Relaxed surfaces of BiAl7Cu15AgGa8Te32 (P-4)

Miller indices refer to the conventional cell with roughly a = 12.1 Å, c = 12.0 Å. A slab's termination, or an adsorbate's site, needn't be the most stable one. Unless it was free, the lattice is the bulk crystal's, which may come from another functional.

A (110) slab (2 Ag, 14 Al, 2 Bi, 30 Cu, 16 Ga and 64 Te atoms), relaxed in r2SCAN with the first 63 atoms held:
128
Lattice="12.0966 0 0 0 17.2021 0 0 0 29.6259" pbc="T T F"
Te 10.59 10.725 11.532
Te 4.579 14.996 11.51
Cu 12.076 17.187 11.512
Te 10.6 2.119 11.562
Te 4.575 2.193 11.599
Cu 6.039 4.301 11.584
Al 12.095 4.301 11.584
Te 4.575 6.408 11.569
Te 10.6 6.482 11.606
Al 6.062 8.608 11.554
Al 0.002 12.902 11.584
Cu 6.057 12.902 11.584
Te 10.59 15.078 11.636
Al 6.062 17.195 11.615
Cu 12.076 8.616 11.656
Te 4.579 10.807 11.658
Te 1.696 0.054 13.42
Te 7.653 8.551 13.649
Cu 3.088 2.194 13.71
Ga 9.025 2.2 13.717
Te 7.518 4.374 13.678
Ga 3.007 6.437 13.72
Cu 9.107 6.416 13.714
Te 1.514 8.643 13.727
Cu 2.989 10.772 13.7
Ga 9.09 10.766 13.721
Te 7.522 12.916 13.691
Ga 3.071 15.035 13.684
Cu 9.008 15.027 13.69
Te 1.506 4.248 13.76
Te 1.497 12.88 13.766
Te 7.561 17.172 13.795
Te 10.583 6.443 15.842
Te 4.444 10.836 15.834
Te 10.401 14.738 15.831
Bi 0 0 15.885
Cu 6.048 0 15.885
Te 4.536 2.09 15.854
Te 10.401 2.464 15.939
Al 6.035 4.27 15.878
Cu 0.021 4.372 15.87
Te 4.444 6.366 15.935
Al 0 8.601 15.885
Ag 6.048 8.601 15.885
Te 10.583 10.759 15.927
Cu 0.021 12.83 15.9
Al 6.035 12.932 15.892
Te 4.536 15.112 15.915
Te 7.561 0.03 17.975
Te 1.497 4.323 18.003
Ga 9.09 6.436 18.048
Te 1.514 8.559 18.043
Te 1.506 12.954 18.009
Ga 3.071 2.167 18.085
Cu 9.008 2.175 18.079
Te 7.522 4.286 18.078
Cu 2.989 6.43 18.07
Te 7.653 8.651 18.12
Ga 3.007 10.765 18.05
Cu 9.107 10.786 18.055
Te 7.518 12.828 18.091
Cu 3.088 15.008 18.059
Ga 9.025 15.002 18.052
Te 4.29 14.956 6.86
Te 10.484 2.158 7.047
Te 4.395 6.582 7.037
Bi 0.218 8.633 7.019
Te 10.428 10.789 7.121
Te 4.345 2.352 7.225
Te 10.478 6.329 7.205
Te 4.412 10.739 7.319
Te 10.509 15.02 7.306
Ag 5.54 17.132 7.827
Cu 11.648 4.196 7.921
Cu 5.591 8.571 7.943
Cu 11.648 12.803 7.931
Al 11.587 0.099 7.989
Al 5.472 4.545 8.043
Al 5.422 13.046 8.017
Cu 3.285 14.89 9.23
Cu 9.276 2.122 9.32
Cu 3.214 6.425 9.335
Cu 9.2 10.753 9.35
Ga 9.074 6.475 9.427
Te 7.607 8.687 9.41
Te 1.609 17.051 9.446
Te 7.652 0.081 9.519
Ga 2.977 2.131 9.452
Te 7.617 4.24 9.494
Te 1.542 4.358 9.459
Ga 2.993 10.663 9.529
Te 7.57 12.823 9.486
Te 1.554 12.911 9.459
Ga 9.032 15.032 9.48
Te 1.55 8.451 9.636
Te 1.699 17.153 18.378
Te 10.643 2.031 20.103
Te 4.597 6.351 20.106
Te 10.672 10.662 20.11
Te 4.637 14.923 20.145
Te 4.626 2.216 20.226
Al 12.079 4.255 20.178
Te 10.644 6.479 20.185
Al 6.045 8.569 20.218
Te 4.569 10.774 20.197
Al 12.082 12.899 20.186
Te 10.634 15.115 20.175
Al 6.045 17.176 20.162
Cu 6.221 4.275 20.34
Cu 0.165 8.54 20.277
Cu 6.203 12.808 20.344
Cu 0.172 17.169 20.468
Cu 2.593 2.065 21.73
Ga 8.593 2.288 21.692
Cu 8.631 6.41 21.711
Ga 2.532 6.581 21.676
Cu 2.545 10.682 21.7
Ga 8.617 10.88 21.699
Cu 8.627 14.995 21.698
Ga 2.576 15.192 21.73
Te 1.449 4.278 22.348
Te 7.492 17.196 22.349
Te 7.503 8.601 22.401
Te 1.447 12.9 22.361
Te 7.482 4.373 22.581
Te 1.376 8.647 22.55
Te 7.481 12.955 22.572
Te 1.463 0.05 22.692

A (110) slab (2 Ag, 14 Al, 2 Bi, 30 Cu, 16 Ga and 64 Te atoms), relaxed in r2SCAN with the first 64 atoms held:
128
Lattice="12.0966 0 0 0 17.2021 0 0 0 29.8999" pbc="T T F"
Bi 0 0 11.604
Cu 6.048 0 11.604
Te 4.536 2.09 11.574
Al 6.035 4.27 11.597
Cu 0.021 4.372 11.59
Te 10.583 6.443 11.562
Al 0 8.601 11.604
Ag 6.048 8.601 11.604
Te 4.444 10.836 11.554
Te 10.583 10.759 11.647
Cu 0.021 12.83 11.619
Al 6.035 12.932 11.612
Te 10.401 14.738 11.551
Te 4.536 15.112 11.635
Te 10.401 2.464 11.658
Te 4.444 6.366 11.655
Te 7.561 0.03 13.694
Te 1.497 4.323 13.723
Te 1.506 12.954 13.729
Ga 3.071 2.167 13.805
Cu 9.008 2.175 13.799
Te 7.522 4.286 13.798
Cu 2.989 6.43 13.789
Ga 9.09 6.436 13.768
Te 1.514 8.559 13.762
Te 7.653 8.651 13.84
Ga 3.007 10.765 13.77
Cu 9.107 10.786 13.775
Te 7.518 12.828 13.811
Cu 3.088 15.008 13.779
Ga 9.025 15.002 13.772
Te 1.696 17.148 14.069
Te 4.579 6.395 15.831
Cu 12.076 8.586 15.833
Al 6.062 0.007 15.875
Te 10.59 2.124 15.853
Al 0.002 4.301 15.905
Cu 6.057 4.301 15.905
Al 6.062 8.594 15.935
Te 10.6 10.72 15.883
Te 4.575 10.794 15.92
Cu 6.039 12.902 15.905
Al 12.095 12.902 15.905
Te 4.575 15.009 15.89
Te 10.6 15.083 15.927
Cu 12.076 0.015 15.977
Te 4.579 2.206 15.979
Te 10.59 6.477 15.957
Te 1.696 8.655 17.741
Te 1.514 0.042 18.048
Cu 2.989 2.171 18.02
Ga 9.09 2.165 18.042
Te 7.522 4.315 18.012
Ga 3.071 6.434 18.005
Cu 9.008 6.426 18.011
Cu 3.088 10.795 18.031
Ga 9.025 10.801 18.038
Te 7.518 12.975 17.999
Ga 3.007 15.038 18.04
Cu 9.107 15.017 18.035
Te 7.653 17.152 17.97
Te 1.497 4.279 18.087
Te 7.561 8.571 18.115
Te 1.506 12.849 18.081
Te 4.568 2.244 6.91
Te 10.553 6.52 7.002
Te 4.387 10.794 7.01
Te 10.464 15.159 7.065
Te 4.549 15.046 7.242
Te 10.476 2.189 7.33
Te 4.394 6.488 7.283
Te 10.525 10.806 7.298
Cu 5.564 4.307 7.9
Cu 11.649 8.581 7.929
Cu 5.58 12.8 7.892
Cu 11.662 17.197 7.915
Al 5.523 0.168 7.994
Al 5.497 8.753 7.989
Al 11.544 13.099 8.03
Al 11.541 4.462 8.063
Te 1.752 0.087 9.126
Cu 3.409 2.084 9.2
Cu 9.343 6.302 9.255
Te 7.69 8.45 9.343
Cu 3.174 10.694 9.275
Cu 9.185 14.924 9.274
Te 7.538 4.401 9.436
Te 7.535 12.902 9.444
Ga 3.048 15.019 9.402
Ga 8.956 2.171 9.471
Te 1.579 4.141 9.514
Ga 2.941 6.401 9.472
Te 1.537 8.656 9.468
Ga 9.038 10.716 9.465
Te 1.557 12.819 9.521
Te 7.606 17.093 9.534
Te 4.522 2.104 20.122
Te 10.498 6.177 20.097
Te 4.584 10.649 20.129
Te 10.615 14.971 20.122
Te 10.589 2.161 20.216
Al 5.982 4.294 20.185
Te 4.571 6.532 20.18
Te 10.552 10.929 20.21
Al 5.998 12.873 20.182
Te 4.518 15.052 20.212
Al 12.075 17.172 20.212
Cu 0.122 4.185 20.322
Cu 6.202 8.576 20.338
Cu 0.151 12.915 20.304
Bi 0.245 8.518 20.408
Ag 6.426 17.171 20.512
Ga 2.468 2.351 21.699
Ga 8.516 6.536 21.731
Cu 8.559 10.695 21.715
Cu 2.492 15.008 21.724
Cu 8.603 2.054 21.789
Ga 8.62 15.195 21.793
Cu 2.697 6.527 21.9
Ga 2.754 10.876 22.005
Te 1.411 0.037 22.402
Te 7.4 4.249 22.388
Te 7.441 12.91 22.373
Te 1.387 4.469 22.546
Te 7.428 8.644 22.603
Te 1.376 12.938 22.566
Te 7.699 0.035 22.953
Te 2.004 8.665 23.075

A (101) slab (2 Ag, 14 Al, 2 Bi, 30 Cu, 16 Ga and 64 Te atoms), relaxed in r2SCAN with the first 63 atoms held:
128
Lattice="12.1637 0 0 0 17.1547 0 0 0 29.5648" pbc="T T F"
Cu 3.102 2.105 11.546
Cu 9.082 2.09 11.502
Te 7.638 4.224 11.544
Cu 3.002 6.333 11.528
Cu 9.162 6.318 11.542
Te 7.698 8.447 11.477
Al 9.139 10.648 11.532
Te 7.51 12.744 11.539
Te 1.456 12.798 11.545
Ga 3.088 14.911 11.51
Ga 9.075 14.878 11.543
Te 7.609 17.109 11.544
Te 1.558 4.19 11.554
Al 3.014 10.66 11.558
Te 1.533 8.459 11.655
Te 4.506 2.032 13.713
Te 10.383 2.309 13.704
Ga 6.083 4.167 13.706
Ga 12.14 4.261 13.704
Te 4.466 6.256 13.656
Te 10.631 6.433 13.669
Cu 0 8.489 13.711
Ag 6.082 8.482 13.704
Te 10.684 10.586 13.691
Te 4.537 10.76 13.702
Cu 0.014 12.692 13.693
Cu 6.092 12.823 13.701
Te 4.555 14.899 13.742
Bi 0 17.06 13.704
Al 6.082 17.058 13.703
Te 10.459 14.602 13.758
Te 1.479 8.458 15.807
Te 1.502 12.803 15.814
Te 7.578 12.783 15.823
Te 7.658 17.057 15.831
Cu 3.089 2.093 15.884
Cu 9.074 2.073 15.904
Te 1.499 4.136 15.894
Te 7.582 4.18 15.905
Al 3.025 6.298 15.858
Al 9.149 6.324 15.87
Ga 3.021 10.626 15.862
Ga 9.143 10.628 15.86
Cu 3.081 14.846 15.877
Cu 9.061 14.889 15.892
Te 7.627 8.468 15.981
Te 1.781 17.047 16.108
Te 10.664 2.071 17.947
Cu 12.15 8.448 17.913
Te 4.581 2.082 17.991
Cu 0 4.17 17.993
Cu 6.082 4.164 17.986
Te 4.653 6.293 17.954
Te 10.707 6.3 18.008
Cu 6.072 8.456 18.045
Te 4.586 10.577 18.017
Te 10.662 10.568 18.036
Al 0 12.749 17.994
Al 6.082 12.747 17.993
Te 4.526 14.875 18.011
Te 10.605 14.886 17.977
Ga 6.081 17.038 17.966
Ga 0.023 17.036 18.06
Te 7.502 12.715 6.998
Te 1.392 12.761 7.027
Te 1.512 17.057 6.992
Te 7.498 8.513 7.094
Te 1.449 4.217 7.231
Te 7.56 4.236 7.229
Te 1.389 8.52 7.157
Te 7.516 17.04 7.159
Ga 2.658 2.038 7.943
Cu 2.547 6.413 7.885
Cu 8.666 6.429 7.875
Cu 8.669 10.625 7.872
Cu 2.541 10.655 7.89
Al 2.536 14.815 7.898
Al 8.602 14.772 7.908
Ga 8.703 2.038 7.996
Cu 0.079 16.998 9.182
Ga 6.165 8.561 9.284
Cu 6.263 12.734 9.263
Cu 0.173 12.779 9.297
Al 6.072 4.342 9.407
Al 12.152 4.281 9.426
Ga 0.102 8.551 9.373
Te 4.577 10.719 9.41
Te 10.698 10.731 9.402
Te 4.682 14.861 9.383
Te 10.712 14.894 9.422
Cu 6.139 17.022 9.384
Te 4.702 2.041 9.516
Te 10.763 1.975 9.532
Te 4.52 6.429 9.451
Te 10.637 6.393 9.452
Te 1.705 17.11 11.195
Te 1.554 8.473 19.907
Ga 3.008 6.22 20.044
Te 1.469 4.099 20.071
Te 7.577 4.12 20.088
Ga 9.133 6.227 20.137
Te 7.737 8.529 20.05
Cu 3.07 10.538 20.146
Te 1.606 12.734 20.093
Te 7.68 12.789 20.11
Te 7.679 16.982 20.081
Al 9.226 1.992 20.198
Cu 9.208 10.686 20.178
Cu 9.281 14.935 20.203
Te 1.564 16.964 20.236
Al 3.123 1.998 20.262
Cu 3.182 14.899 20.253
Al 5.595 8.469 21.427
Cu 5.605 4.146 21.638
Cu 11.695 4.077 21.686
Ga 5.588 12.825 21.666
Ga 11.704 12.879 21.688
Cu 11.652 17.013 21.695
Ag 5.504 17.014 21.761
Te 4.448 6.337 22.267
Te 10.5 1.987 22.417
Te 10.528 6.199 22.386
Te 4.457 10.569 22.368
Te 10.539 10.644 22.382
Te 4.313 2.189 22.513
Bi 0.276 8.405 22.518
Te 10.486 14.926 22.477
Te 4.277 14.729 22.59

A (111) slab (2 Ag, 14 Al, 2 Bi, 30 Cu, 16 Ga and 64 Te atoms), relaxed in r2SCAN with the first 64 atoms held:
128
Lattice="17.1547 0 0 8.5299 14.8837 0 0 0 25.9822" pbc="T T F"
Te 6.22 3.542 10.68
Te 8.558 7.807 10.679
Te 12.901 0.029 10.794
Te 8.628 0.089 10.847
Te 11.083 3.574 10.767
Te 15.099 3.796 10.842
Te 19.251 3.765 10.794
Te 12.886 7.432 10.78
Te 4.34 7.511 10.846
Te 14.978 11.215 10.84
Te 19.339 11.158 10.824
Te 17.226 7.432 10.914
Te 6.483 11.204 10.863
Te 10.766 11.295 10.851
Te 12.88 14.869 10.864
Te 8.592 14.861 10.952
Cu 6.457 1.206 11.723
Cu 10.795 1.202 11.706
Al 2.206 1.286 11.738
Ga 15.057 1.287 11.727
Ga 4.269 4.979 11.692
Bi 8.625 4.998 11.706
Cu 12.993 5.016 11.704
Cu 17.196 4.994 11.711
Al 15.025 8.698 11.689
Cu 19.352 8.705 11.657
Cu 6.425 8.777 11.73
Ga 10.774 8.786 11.692
Cu 8.604 12.401 11.743
Cu 12.896 12.443 11.7
Al 21.467 12.44 11.706
Ga 17.176 12.454 11.683
Te 19.429 8.675 14.24
Te 6.459 1.327 14.309
Te 10.799 1.262 14.3
Te 12.882 5.01 14.295
Te 17.227 4.995 14.277
Te 6.498 8.675 14.31
Te 14.925 8.707 14.318
Te 12.94 12.384 14.264
Te 8.575 12.461 14.325
Te 21.46 12.485 14.341
Te 17.238 12.573 14.322
Te 2.23 1.328 14.384
Te 15.117 1.274 14.38
Te 4.394 4.962 14.359
Te 10.785 8.698 14.361
Te 8.638 5.068 14.697
Cu 17.237 2.561 15.137
Cu 23.594 13.689 15.14
Cu 4.36 2.526 15.211
Al 12.936 2.526 15.212
Ga 15.058 6.223 15.21
Al 19.387 6.229 15.209
Al 8.626 9.969 15.209
Cu 12.861 9.978 15.214
Ag 17.202 9.968 15.211
Ga 21.517 9.968 15.213
Ga 10.807 13.66 15.169
Al 15.037 13.719 15.197
Cu 19.366 13.731 15.219
Ga 8.649 2.507 15.279
Cu 6.437 6.266 15.268
Cu 10.839 6.264 15.257
Te 12.976 2.446 7.231
Te 17.239 2.656 7.174
Te 10.86 13.618 7.156
Te 23.481 13.643 7.154
Te 8.628 2.518 7.28
Te 19.355 6.195 7.293
Te 10.78 6.282 7.317
Te 15.025 6.279 7.297
Te 21.44 9.937 7.302
Te 8.643 9.973 7.258
Te 15.094 13.624 7.291
Te 19.383 13.623 7.339
Te 4.34 2.55 7.405
Te 6.561 6.203 7.361
Te 12.984 9.91 7.382
Te 17.209 10.013 7.406
Ag 0.051 0.054 8.117
Cu 6.474 3.761 8.125
Ga 10.835 3.774 8.082
Cu 8.654 7.508 8.112
Ga 4.401 0.029 8.168
Al 8.721 0.017 8.183
Cu 2.188 3.717 8.166
Al 15.104 3.76 8.158
Al 4.389 7.43 8.181
Cu 12.88 7.473 8.177
Ga 17.213 7.51 8.218
Ga 6.453 11.242 8.159
Al 10.834 11.183 8.177
Cu 15.066 11.172 8.218
Cu 19.334 11.204 8.204
Cu 21.496 14.87 8.16
Te 17.298 2.714 17.723
Te 23.415 13.854 17.713
Te 12.865 2.544 17.835
Te 4.17 2.691 17.833
Te 19.262 6.257 17.817
Te 8.537 9.992 17.839
Te 12.989 10.139 17.825
Te 10.886 13.691 17.848
Te 15.001 13.701 17.81
Te 19.423 13.871 17.833
Cu 4.431 0.23 17.94
Al 6.391 3.9 17.926
Te 15.09 6.297 17.877
Te 6.524 6.439 17.922
Te 10.611 6.41 17.894
Al 12.827 7.609 17.887
Cu 17.223 7.679 17.918
Te 21.499 10.026 17.884
Al 19.227 11.337 17.914
Cu 8.629 0.034 17.99
Te 8.658 2.571 17.974
Cu 15.047 3.746 17.964
Cu 10.805 3.937 17.965
Cu 21.415 7.488 17.984
Cu 10.723 11.182 17.977
Cu 23.639 11.412 17.963
Te 17.02 10.136 18.081
Bi 17.15 0.142 19.039
Ga 19.257 3.913 19.544
Ga 12.979 0.169 19.55
Ga 8.615 7.689 19.615
Ga 14.929 11.442 19.645
